Relaxed structures from a DFT study of interstitial Li at the I1 stacking fault on (0001) in AlN (P63mc)

They can include metastable forms and reference structures, such as a clean host or a free molecule. Learned potentials proposed many of the starting structures, and made any amorphous part.

A guest at one site (Al132LiN132, charge +1), relaxed in r2SCAN:
265
Lattice="9.3213 -5.3817 0 0 10.7633 0 -1.5536 0.8969 27.4203" pbc="T T T"
Li 1.553 4.485 1.074
N 1.553 2.726 1.841
N 0.03 5.365 1.841
N 3.077 5.365 1.841
N 7.75 -2.701 1.873
N -0.001 0.011 1.867
N 3.108 0.011 1.867
N 6.223 -0.006 1.867
N 4.678 2.681 1.873
N 7.778 2.686 1.867
N 6.205 5.376 1.867
N 1.553 8.094 1.873
N 4.651 8.068 1.867
Al 3.109 -1.78 2.472
Al 6.201 -1.799 2.472
Al 1.553 0.908 2.464
Al 4.672 0.889 2.472
Al 7.777 0.892 2.464
Al -0.059 3.554 2.519
Al 3.166 3.554 2.519
Al 6.227 3.583 2.472
Al 1.553 6.347 2.519
Al 4.651 6.274 2.464
Al 7.757 6.271 2.472
Al -0.002 8.983 2.472
N 3.106 -1.79 4.365
N 6.211 -1.796 4.365
N 1.553 0.907 4.356
N 4.664 0.897 4.365
N 7.776 0.893 4.356
N -0.005 3.585 4.383
N 3.112 3.585 4.383
N 6.217 3.585 4.365
N 1.553 6.285 4.383
N 4.652 6.274 4.356
N 7.764 6.278 4.365
N 0.001 8.974 4.365
Al 7.756 -2.697 4.982
Al -0.001 0.004 4.967
Al 3.108 0.004 4.967
Al 6.217 -0.002 4.967
Al 1.553 2.688 4.983
Al 4.672 2.684 4.982
Al 7.771 2.69 4.967
Al -0.003 5.383 4.983
Al 3.109 5.383 4.983
Al 6.211 5.379 4.967
Al 1.553 8.087 4.982
Al 4.657 8.072 4.967
N 7.766 -2.692 6.867
N 0 0.002 6.859
N 3.106 0.002 6.859
N 6.216 0 6.859
N 1.553 2.692 6.867
N 4.662 2.69 6.867
N 7.769 2.69 6.859
N 0 5.382 6.867
N 3.107 5.382 6.867
N 6.212 5.382 6.859
N 1.553 8.075 6.867
N 4.659 8.072 6.859
Al 3.108 -1.792 7.465
Al 6.212 -1.793 7.465
Al 1.553 0.896 7.467
Al 4.661 0.895 7.465
Al 7.766 0.898 7.467
Al -0.002 3.587 7.469
Al 3.108 3.587 7.469
Al 6.216 3.588 7.465
Al 1.553 6.281 7.469
Al 4.662 6.28 7.467
Al 7.767 6.277 7.465
Al -0.001 8.972 7.465
N 7.767 -4.485 9.356
N 3.108 -1.793 9.356
N 6.213 -1.793 9.356
N 1.553 0.897 9.357
N 4.661 0.897 9.356
N 7.767 0.898 9.357
N -0.001 3.588 9.359
N 3.107 3.588 9.359
N 6.215 3.588 9.356
N 1.553 6.279 9.359
N 4.661 6.279 9.357
N -0.001 8.97 9.356
Al 4.66 -2.69 9.956
Al 7.767 -2.691 9.956
Al -0.001 0 9.956
Al 3.107 0 9.956
Al 6.214 0 9.956
Al 1.553 2.691 9.957
Al 4.661 2.691 9.956
Al 7.768 2.692 9.956
Al -0.001 5.382 9.957
Al 3.107 5.382 9.957
Al 6.214 5.382 9.956
Al 1.553 8.074 9.956
N 7.767 -2.691 11.85
N 4.661 2.691 11.85
N 1.553 8.073 11.85
N 4.66 -2.69 11.85
N 0 0 11.85
N 3.107 0 11.85
N 6.214 0 11.85
N 1.553 2.691 11.85
N 7.768 2.691 11.85
N 0 5.382 11.85
N 3.107 5.382 11.85
N 6.214 5.382 11.85
Al 7.767 -4.484 12.445
Al 3.107 -1.793 12.445
Al 6.214 -1.794 12.445
Al 1.553 0.897 12.445
Al 4.661 0.897 12.445
Al 7.768 0.897 12.445
Al 0 3.588 12.445
Al 3.107 3.588 12.445
Al 6.214 3.588 12.445
Al 1.553 6.279 12.445
Al 4.661 6.279 12.445
Al 0 8.97 12.445
N 7.768 -4.484 14.354
N 3.107 -1.794 14.354
N 6.214 -1.793 14.354
N 1.553 0.897 14.354
N 4.661 0.897 14.354
N 7.768 0.897 14.354
N 0 3.588 14.354
N 3.107 3.588 14.354
N 6.214 3.588 14.354
N 1.553 6.279 14.354
N 4.66 6.279 14.354
N 0 8.97 14.354
Al 6.214 -3.587 14.957
Al 1.553 -0.897 14.957
Al 4.66 -0.897 14.957
Al 7.768 -0.896 14.957
Al 0 1.795 14.957
Al 3.107 1.794 14.956
Al 6.214 1.794 14.957
Al 1.553 4.485 14.956
Al 4.66 4.485 14.956
Al 7.768 4.485 14.957
Al 0 7.176 14.957
Al 3.107 7.176 14.957
N 6.214 -3.587 16.855
N 1.553 -0.897 16.855
N 4.661 -0.897 16.855
N 7.768 -0.896 16.855
N 0 1.795 16.855
N 3.107 1.794 16.855
N 6.215 1.794 16.855
N 1.553 4.485 16.855
N 4.66 4.485 16.855
N 7.768 4.485 16.855
N 0 7.175 16.855
N 3.106 7.176 16.855
Al 7.768 -4.484 17.44
Al 3.107 -1.794 17.44
Al 6.215 -1.793 17.44
Al 1.553 0.897 17.44
Al 4.661 0.898 17.44
Al 7.768 0.897 17.442
Al 0 3.589 17.442
Al 3.106 3.589 17.44
Al 6.214 3.588 17.44
Al 1.553 6.279 17.442
Al 4.66 6.279 17.44
Al 0 8.969 17.44
N 7.768 -4.484 19.342
N 3.107 -1.794 19.342
N 6.216 -1.792 19.342
N 1.553 0.897 19.342
N 4.661 0.898 19.342
N 7.768 0.897 19.345
N 0 3.589 19.345
N 3.105 3.589 19.342
N 6.214 3.588 19.342
N 1.553 6.279 19.345
N 4.66 6.28 19.342
N 0 8.968 19.342
Al 6.215 -3.586 19.922
Al 1.553 -0.897 19.922
Al 4.662 -0.897 19.922
Al 7.768 -0.896 19.928
Al 0 1.794 19.925
Al 3.106 1.795 19.922
Al 6.214 1.794 19.925
Al 1.553 4.485 19.928
Al 4.659 4.485 19.922
Al 7.768 4.484 19.922
Al 0 7.175 19.928
Al 3.107 7.176 19.925
N 6.215 -3.586 21.825
N 4.663 -0.897 21.825
N 7.769 -0.896 21.835
N 0 1.794 21.831
N 3.106 1.796 21.825
N 6.214 1.794 21.831
N 1.552 4.486 21.835
N 4.658 4.485 21.825
N 7.769 4.483 21.825
N 0 7.174 21.835
N 3.107 7.176 21.831
N 1.552 9.865 21.825
Al 3.108 -1.79 22.402
Al 6.214 -1.794 22.409
Al 1.556 0.895 22.402
Al 4.657 0.897 22.402
Al 7.766 0.898 22.412
Al 0 3.587 22.412
Al 3.107 3.588 22.409
Al 6.213 3.592 22.402
Al 1.555 6.28 22.412
Al 4.664 6.278 22.402
Al 7.765 6.276 22.402
Al 0 8.97 22.409
N 3.112 -1.787 24.305
N 6.217 -1.792 24.317
N 1.557 0.89 24.305
N 4.652 0.898 24.305
N 7.762 0.901 24.327
N 0 3.581 24.327
N 3.104 3.59 24.317
N 6.209 3.595 24.305
N 1.559 6.282 24.327
N 4.669 6.28 24.305
N 7.764 6.272 24.305
N 0 8.966 24.317
Al 6.219 -3.588 24.892
Al 4.663 -0.892 24.892
Al 7.767 -0.897 24.893
Al 0 1.77 24.869
Al 3.102 1.794 24.892
Al 6.193 1.806 24.868
Al 1.554 4.485 24.893
Al 4.658 4.49 24.892
Al 7.765 4.481 24.892
Al 0 7.177 24.893
Al 3.128 7.188 24.868
Al 1.556 9.863 24.892
N 6.229 -3.583 26.799
N 4.671 -0.886 26.799
N 7.788 -0.885 26.816
N 0 1.736 26.774
N 3.092 1.798 26.799
N 6.164 1.823 26.774
N 1.534 4.497 26.816
N 4.65 4.496 26.799
N 7.764 4.47 26.799
N 0 7.153 26.816
N 3.157 7.205 26.774
N 1.557 9.852 26.799
Al 7.679 0.948 27.306
Al 0 3.486 27.306
Al 1.642 6.33 27.306
Al 3.122 -1.777 27.389
Al 6.216 -1.792 27.393
Al 1.56 0.876 27.389
Al 4.639 0.902 27.389
Al 3.105 3.589 27.393
Al 6.199 3.604 27.389
Al 4.682 6.284 27.389
Al 7.761 6.258 27.389
Al 0 8.967 27.393

A guest at one site (Al132LiN132, charge +1), relaxed in r2SCAN:
265
Lattice="9.3213 -5.3817 0 0 10.7633 0 -1.5536 0.8969 27.4203" pbc="T T T"
Li 3.106 1.795 1.074
N 3.106 0.036 1.842
N 1.583 2.675 1.842
N 4.63 2.675 1.842
N 4.661 -2.678 1.868
N 7.776 -2.695 1.868
N 6.231 -0.009 1.873
N 7.758 2.686 1.868
N 0.009 5.378 1.868
N 3.106 5.404 1.873
N 6.204 5.378 1.868
N 1.552 8.085 1.868
N -0.019 10.755 1.873
Al 3.106 -1.782 2.464
Al 6.224 -1.8 2.473
Al 1.494 0.865 2.52
Al 4.719 0.865 2.519
Al 7.78 0.893 2.473
Al 0.008 3.584 2.465
Al 6.204 3.584 2.465
Al 3.106 3.657 2.519
Al 1.551 6.294 2.473
Al 4.661 6.294 2.473
Al 7.754 6.275 2.473
Al -0.012 8.963 2.473
N 3.106 -1.783 4.357
N 6.217 -1.793 4.365
N 1.548 0.896 4.384
N 4.665 0.896 4.384
N 7.77 0.896 4.365
N 0.008 3.585 4.357
N 3.106 3.595 4.384
N 6.205 3.585 4.357
N 1.554 6.284 4.365
N 4.659 6.284 4.365
N 7.764 6.277 4.365
N -0.005 8.97 4.365
Al 4.661 -2.685 4.968
Al 7.77 -2.692 4.968
Al 3.106 -0.001 4.984
Al 6.225 -0.005 4.982
Al 1.55 2.694 4.984
Al 4.662 2.694 4.984
Al 7.764 2.69 4.968
Al 0.003 5.382 4.968
Al 3.106 5.397 4.982
Al 6.21 5.382 4.968
Al 1.552 8.078 4.968
Al -0.012 10.758 4.982
N 4.659 -2.687 6.859
N 7.769 -2.689 6.86
N -0.003 0.001 6.867
N 3.106 0.002 6.868
N 6.215 0.001 6.867
N 1.553 2.692 6.868
N 4.66 2.692 6.868
N 7.765 2.692 6.859
N 0 5.382 6.86
N 3.106 5.386 6.867
N 6.212 5.382 6.86
N 1.553 8.076 6.859
Al 7.765 -4.483 7.465
Al 3.106 -1.793 7.468
Al 6.214 -1.794 7.465
Al 1.551 0.898 7.47
Al 4.661 0.898 7.47
Al 7.769 0.899 7.465
Al -0.002 3.59 7.468
Al 3.106 3.591 7.47
Al 6.215 3.59 7.468
Al 1.552 6.282 7.465
Al 4.661 6.282 7.465
Al -0.002 8.969 7.465
N 7.766 -4.483 9.357
N 3.106 -1.792 9.358
N 6.214 -1.793 9.357
N 1.552 0.899 9.359
N 4.66 0.899 9.36
N 7.768 0.899 9.357
N -0.001 3.59 9.358
N 3.106 3.59 9.359
N 6.214 3.59 9.358
N 1.552 6.281 9.357
N 4.66 6.281 9.357
N -0.001 8.97 9.357
Al 4.66 -2.689 9.957
Al 7.767 -2.689 9.957
Al -0.002 0.001 9.956
Al 3.106 0.001 9.958
Al 6.214 0.001 9.956
Al 1.552 2.693 9.958
Al 4.66 2.693 9.958
Al 7.767 2.692 9.957
Al -0.001 5.384 9.957
Al 3.106 5.385 9.956
Al 6.213 5.384 9.957
Al 1.552 8.074 9.957
N 4.66 -2.689 11.851
N 7.767 -2.689 11.851
N -0.001 0.002 11.85
N 3.106 0.002 11.851
N 6.214 0.002 11.85
N 1.553 2.693 11.851
N 4.66 2.693 11.851
N 7.767 2.693 11.851
N -0.001 5.384 11.851
N 3.106 5.384 11.85
N 6.213 5.384 11.851
N 1.553 8.075 11.851
Al 7.767 -4.483 12.446
Al 3.106 -1.792 12.446
Al 6.214 -1.792 12.446
Al 1.552 0.899 12.446
Al 4.66 0.899 12.446
Al 7.767 0.899 12.446
Al -0.001 3.59 12.446
Al 3.106 3.59 12.446
Al 6.213 3.59 12.446
Al 1.553 6.281 12.446
Al 4.66 6.281 12.446
Al -0.001 8.972 12.446
N 7.767 -4.482 14.355
N 3.106 -1.792 14.355
N 6.213 -1.792 14.355
N 1.553 0.899 14.354
N 4.66 0.899 14.355
N 7.767 0.899 14.355
N -0.001 3.59 14.354
N 3.106 3.59 14.354
N 6.213 3.59 14.355
N 1.553 6.281 14.355
N 4.66 6.281 14.355
N -0.001 8.972 14.355
Al 6.213 -3.586 14.957
Al 1.553 -0.894 14.957
Al 4.66 -0.895 14.957
Al 7.767 -0.895 14.957
Al -0.001 1.796 14.957
Al 3.106 1.796 14.957
Al 6.213 1.796 14.957
Al 1.553 4.487 14.957
Al 4.66 4.487 14.957
Al 7.767 4.487 14.957
Al -0.001 7.178 14.957
Al 3.106 7.178 14.957
N 6.213 -3.586 16.856
N 1.553 -0.894 16.856
N 4.66 -0.895 16.856
N 7.767 -0.895 16.856
N 0 1.796 16.856
N 3.106 1.796 16.856
N 6.213 1.796 16.856
N 1.553 4.486 16.856
N 4.659 4.487 16.856
N 7.767 4.487 16.856
N -0.001 7.178 16.856
N 3.106 7.178 16.856
Al 7.768 -4.482 17.441
Al 3.106 -1.792 17.441
Al 6.213 -1.791 17.441
Al 1.553 0.9 17.443
Al 4.659 0.9 17.441
Al 7.767 0.899 17.441
Al -0.001 3.59 17.443
Al 3.106 3.59 17.443
Al 6.213 3.59 17.441
Al 1.553 6.28 17.441
Al 4.66 6.281 17.441
Al -0.001 8.972 17.441
N 7.769 -4.481 19.342
N 3.105 -1.792 19.343
N 6.213 -1.791 19.343
N 1.553 0.9 19.345
N 4.658 0.9 19.342
N 7.766 0.899 19.343
N -0.001 3.59 19.345
N 3.106 3.59 19.345
N 6.213 3.591 19.343
N 1.553 6.279 19.342
N 4.66 6.28 19.343
N 0 8.972 19.343
Al 6.214 -3.586 19.923
Al 1.553 -0.895 19.926
Al 4.659 -0.894 19.923
Al 7.767 -0.895 19.926
Al 0 1.796 19.928
Al 3.106 1.796 19.929
Al 6.212 1.796 19.923
Al 1.553 4.486 19.929
Al 4.66 4.487 19.926
Al 7.767 4.488 19.923
Al 0 7.177 19.923
Al 3.106 7.177 19.923
N 6.215 -3.586 21.826
N 1.553 -0.895 21.832
N 4.659 -0.893 21.825
N 7.767 -0.895 21.832
N 0.001 1.797 21.836
N 3.105 1.797 21.836
N 6.211 1.796 21.826
N 1.553 4.485 21.836
N 4.66 4.487 21.832
N 7.768 4.489 21.826
N 0 7.176 21.825
N 3.105 7.176 21.826
Al 7.767 -4.483 22.41
Al 3.109 -1.795 22.403
Al 6.21 -1.792 22.403
Al 1.553 0.897 22.413
Al 4.66 0.899 22.41
Al 7.766 0.903 22.403
Al -0.002 3.591 22.413
Al 3.108 3.591 22.413
Al 6.217 3.589 22.403
Al 1.553 6.281 22.41
Al 4.661 6.284 22.403
Al -0.003 8.969 22.403
N 7.77 -4.481 24.318
N 6.205 -1.791 24.306
N 1.553 0.892 24.328
N 4.657 0.901 24.318
N 7.762 0.906 24.306
N -0.007 3.593 24.328
N 3.112 3.593 24.328
N 6.222 3.59 24.306
N 1.553 6.277 24.318
N 4.665 6.287 24.306
N -0.004 8.964 24.306
N 3.11 8.964 24.306
Al 6.215 -3.581 24.893
Al 4.655 -0.896 24.893
Al 7.746 -0.883 24.869
Al -0.001 1.795 24.894
Al 3.107 1.795 24.894
Al 6.211 1.801 24.893
Al 1.553 4.487 24.894
Al 4.681 4.499 24.869
Al 7.772 4.486 24.893
Al -0.004 7.173 24.893
Al 3.109 7.173 24.893
Al 1.553 9.844 24.869
N 6.224 -3.575 26.799
N 4.645 -0.891 26.799
N 7.717 -0.866 26.775
N 0.019 1.807 26.817
N 3.086 1.807 26.817
N 6.203 1.807 26.799
N 1.553 4.463 26.817
N 4.71 4.516 26.775
N 7.782 4.49 26.799
N -0.005 7.162 26.799
N 3.11 7.162 26.799
N 1.553 9.81 26.775
Al 1.553 0.796 27.306
Al -0.089 3.641 27.306
Al 3.195 3.641 27.306
Al 6.192 -1.787 27.39
Al -1.552 0.9 27.394
Al 4.658 0.9 27.394
Al 7.752 0.915 27.39
Al 6.235 3.594 27.39
Al 1.553 6.278 27.394
Al 4.675 6.297 27.39
Al -0.008 8.95 27.39
Al 3.113 8.95 27.39

A guest at one site (Al132LiN132, charge +1), relaxed in r2SCAN:
265
Lattice="9.3213 -5.3817 0 0 10.7633 0 -1.5536 0.8969 27.4203" pbc="T T T"
Al 3.105 -0.066 0.03
Al 1.493 2.726 0.03
Al 4.718 2.726 0.03
N 7.763 -2.686 1.876
N 0.006 0.006 1.867
N 3.105 -0.004 1.894
N 6.203 0.006 1.867
N 1.546 2.695 1.894
N 4.663 2.695 1.894
N 7.768 2.695 1.876
N -0.006 5.384 1.876
N 3.105 5.374 1.868
N 6.216 5.384 1.876
N 1.552 8.07 1.876
N 4.657 8.07 1.876
Al 7.768 -4.48 2.478
Al 6.208 -1.791 2.478
Al 1.549 0.897 2.495
Al 4.661 0.897 2.495
Al 7.762 0.901 2.479
Al -0.014 3.596 2.493
Al 3.105 3.592 2.495
Al 6.224 3.596 2.493
Al 1.55 6.276 2.478
Al 4.659 6.276 2.478
Al 0.001 8.972 2.478
Al 3.105 8.957 2.493
N 7.766 -4.483 4.37
N 6.21 -1.791 4.37
N 1.551 0.899 4.378
N 4.657 0.899 4.378
N 7.763 0.899 4.37
N -0.005 3.591 4.378
N 3.104 3.589 4.378
N 6.213 3.591 4.378
N 1.551 6.279 4.37
N 4.657 6.279 4.37
N -0.002 8.973 4.37
N 3.104 8.969 4.378
Al 4.659 -2.691 4.976
Al 7.763 -2.689 4.976
Al 3.104 0 4.981
Al 6.212 0.001 4.978
Al 1.549 2.694 4.98
Al 4.659 2.694 4.981
Al 7.767 2.693 4.976
Al -0.004 5.385 4.976
Al 3.104 5.385 4.978
Al 6.212 5.385 4.976
Al 1.549 8.073 4.976
Al -0.004 10.765 4.978
N 4.658 -2.689 6.867
N 7.763 -2.689 6.867
N -0.004 0.002 6.868
N 3.104 0.002 6.87
N 6.211 0.002 6.868
N 1.55 2.693 6.87
N 4.657 2.693 6.87
N 7.765 2.693 6.867
N -0.004 5.385 6.867
N 3.104 5.384 6.868
N 6.211 5.385 6.867
N 1.549 8.074 6.867
Al 7.764 -4.482 7.467
Al 6.21 -1.792 7.468
Al 1.55 0.899 7.468
Al 4.657 0.899 7.468
Al 7.764 0.899 7.467
Al -0.004 3.59 7.467
Al 3.104 3.59 7.468
Al 6.212 3.59 7.467
Al 1.55 6.281 7.467
Al 4.657 6.281 7.467
Al -0.003 8.971 7.467
Al 3.104 8.97 7.467
N 7.764 -4.482 9.361
N 3.103 -1.792 9.36
N 6.21 -1.792 9.361
N 1.55 0.899 9.361
N 4.657 0.899 9.361
N 7.764 0.899 9.361
N -0.004 3.59 9.36
N 3.103 3.59 9.361
N 6.211 3.59 9.36
N 1.55 6.281 9.361
N 4.657 6.281 9.361
N -0.004 8.972 9.361
Al 4.657 -2.689 9.956
Al 7.764 -2.688 9.956
Al -0.004 0.002 9.956
Al 3.103 0.002 9.955
Al 6.211 0.002 9.956
Al 1.55 2.693 9.955
Al 4.657 2.693 9.955
Al 7.764 2.693 9.956
Al -0.004 5.384 9.956
Al 3.103 5.384 9.956
Al 6.211 5.384 9.956
Al 1.55 8.075 9.956
N 4.657 -2.689 11.852
N 7.764 -2.689 11.852
N -0.004 0.002 11.852
N 3.103 0.002 11.852
N 6.21 0.002 11.852
N 1.55 2.693 11.852
N 4.657 2.693 11.852
N 7.764 2.693 11.852
N -0.004 5.384 11.852
N 3.103 5.384 11.852
N 6.211 5.384 11.852
N 1.55 8.074 11.852
Al 7.764 -4.482 12.443
Al 3.103 -1.792 12.443
Al 6.211 -1.792 12.443
Al 1.55 0.899 12.443
Al 4.657 0.899 12.443
Al 7.764 0.899 12.443
Al -0.004 3.59 12.443
Al 3.103 3.59 12.443
Al 6.21 3.59 12.443
Al 1.55 6.28 12.443
Al 4.657 6.281 12.443
Al -0.004 8.972 12.443
N 7.765 -4.482 14.355
N 3.103 -1.792 14.355
N 6.211 -1.792 14.355
N 1.55 0.9 14.355
N 4.657 0.899 14.355
N 7.764 0.899 14.355
N -0.003 3.589 14.355
N 3.103 3.589 14.355
N 6.21 3.59 14.355
N 1.55 6.28 14.355
N 4.657 6.28 14.355
N -0.004 8.972 14.355
Al 6.211 -3.586 14.953
Al 1.55 -0.894 14.953
Al 4.657 -0.895 14.953
Al 7.765 -0.895 14.953
Al -0.003 1.796 14.955
Al 3.103 1.796 14.954
Al 6.21 1.796 14.953
Al 1.55 4.486 14.955
Al 4.656 4.486 14.953
Al 7.764 4.487 14.953
Al -0.003 7.177 14.953
Al 3.103 7.177 14.953
N 6.211 -3.587 16.854
N 1.55 -0.893 16.854
N 4.658 -0.895 16.854
N 7.766 -0.896 16.854
N -0.003 1.796 16.857
N 3.103 1.796 16.857
N 6.211 1.795 16.854
N 1.55 4.486 16.857
N 4.656 4.486 16.854
N 7.764 4.487 16.854
N -0.003 7.178 16.854
N 3.103 7.178 16.854
Al 7.765 -4.483 17.437
Al 3.103 -1.791 17.434
Al 6.212 -1.792 17.434
Al 1.55 0.899 17.439
Al 4.657 0.899 17.437
Al 7.765 0.898 17.434
Al -0.003 3.589 17.439
Al 3.103 3.589 17.439
Al 6.21 3.59 17.434
Al 1.55 6.28 17.437
Al 4.657 6.279 17.434
Al -0.003 8.972 17.434
N 7.765 -4.483 19.343
N 3.103 -1.79 19.336
N 6.213 -1.792 19.336
N 1.551 0.9 19.347
N 4.658 0.899 19.343
N 7.766 0.897 19.336
N -0.002 3.589 19.347
N 3.103 3.589 19.347
N 6.209 3.589 19.336
N 1.55 6.28 19.343
N 4.657 6.278 19.336
N -0.002 8.973 19.336
Al 1.551 -0.895 19.921
Al 4.659 -0.899 19.914
Al 7.765 -0.895 19.92
Al -0.004 1.795 19.924
Al 3.105 1.795 19.924
Al 6.215 1.796 19.914
Al 1.551 4.488 19.924
Al 4.658 4.486 19.921
Al 7.763 4.483 19.914
Al -0.005 7.18 19.914
Al 3.106 7.18 19.914
Al 6.208 7.178 19.914
N 1.551 -0.892 21.829
N 4.663 -0.902 21.817
N 7.768 -0.897 21.829
N -0.008 1.792 21.839
N 3.11 1.792 21.839
N 6.22 1.795 21.817
N 1.551 4.493 21.839
N 4.655 4.485 21.829
N 7.761 4.479 21.817
N -0.006 7.185 21.817
N 3.108 7.185 21.817
N 6.203 7.176 21.817
Al 3.108 -1.788 22.404
Al 6.214 -1.797 22.404
Al 1.551 0.898 22.405
Al 4.679 0.886 22.38
Al 7.77 0.899 22.404
Al -0.003 3.59 22.405
Al 3.105 3.59 22.405
Al 6.21 3.584 22.404
Al 1.551 6.304 22.38
Al 4.653 6.281 22.404
Al 7.744 6.268 22.38
Al -0.006 8.975 22.404
N 3.109 -1.778 24.31
N 6.223 -1.803 24.31
N 1.552 0.921 24.328
N 4.709 0.869 24.286
N 7.781 0.894 24.31
N 0.018 3.578 24.328
N 3.085 3.577 24.328
N 6.201 3.578 24.31
N 1.551 6.338 24.286
N 4.644 6.276 24.31
N 7.715 6.251 24.286
N -0.006 8.986 24.31
Al -0.09 1.744 24.817
Al 3.193 1.744 24.817
Al 1.551 4.588 24.817
Al 1.551 -0.893 24.905
Al 4.673 -0.912 24.9
Al 7.768 -0.897 24.905
Al 6.234 1.791 24.9
Al 4.656 4.485 24.905
Al 7.751 4.47 24.9
Al -0.009 7.198 24.9
Al 3.112 7.198 24.9
Al 6.191 7.172 24.9
Li 1.552 2.693 26.005
N 6.221 -3.58 26.799
N 4.649 -0.891 26.799
N 7.748 -0.885 26.804
N 0.028 1.813 26.773
N 3.075 1.813 26.773
N 6.203 1.801 26.799
N 1.552 4.452 26.773
N 4.677 4.497 26.804
N 7.776 4.491 26.799
N -0.003 7.166 26.799
N 3.106 7.166 26.799
N 1.552 9.847 26.804
Al 6.2 -1.787 27.404
Al -1.546 0.904 27.395
Al 4.65 0.904 27.395
Al 7.755 0.906 27.404
Al 6.225 3.595 27.404
Al 1.552 6.27 27.396
Al 4.67 6.288 27.404
Al -0.004 8.957 27.404
Al 3.107 8.957 27.404
